Relaxed structures from a DFT study of gaseous V(NEtMe); name: (ethylmethylamido)vanadium

They can include metastable forms and fragments. An ion may have rearranged or come apart. Learned potentials proposed many of the starting structures.

The neutral form of V(NEtMe) (3 C, 8 H, 1 N and 1 V atoms, quintet), relaxed in ωB97X-D3(BJ):
13
pbc="F F F"
V -1.71 -1.188 -1.128
C -1.005 0.357 1.522
C 0.191 0.35 0.577
N -0.101 -0.354 -0.655
C 1.022 -0.374 -1.571
H -1.873 0.854 1.057
H -1.3 -0.67 1.792
H -0.771 0.895 2.454
H 0.492 1.396 0.358
H 1.059 -0.115 1.087
H 1.906 -0.878 -1.132
H 1.335 0.646 -1.868
H 0.756 -0.92 -2.493

The cation of V(NEtMe) (3 C, 8 H, 1 N and 1 V atoms, charge +1, quartet), relaxed in ωB97X-D3(BJ):
13
pbc="F F F"
V -1.722 -0.966 -0.56
C -1.033 0.296 1.43
C 0.238 0.38 0.577
N -0.026 -0.34 -0.665
C 1.054 -0.387 -1.634
H -1.897 0.802 0.939
H -1.281 -0.756 1.704
H -0.937 0.808 2.397
H 0.488 1.435 0.374
H 1.088 -0.07 1.119
H 1.944 -0.879 -1.205
H 1.34 0.63 -1.952
H 0.744 -0.953 -2.525

The anion of V(NEtMe) (3 C, 8 H, 1 N and 1 V atoms, charge -1, quartet), relaxed in ωB97X-D3(BJ):
13
pbc="F F F"
V 2.098 0.987 -1.641
C -1.581 0.164 -0.241
C -0.291 -0.521 -0.715
N 0.931 0.154 -0.346
C 1.223 0.099 1.065
H -2.475 -0.383 -0.591
H -1.624 1.194 -0.632
H -1.634 0.219 0.859
H -0.291 -1.573 -0.342
H -0.322 -0.591 -1.819
H 2.21 0.557 1.257
H 1.266 -0.947 1.447
H 0.49 0.642 1.7
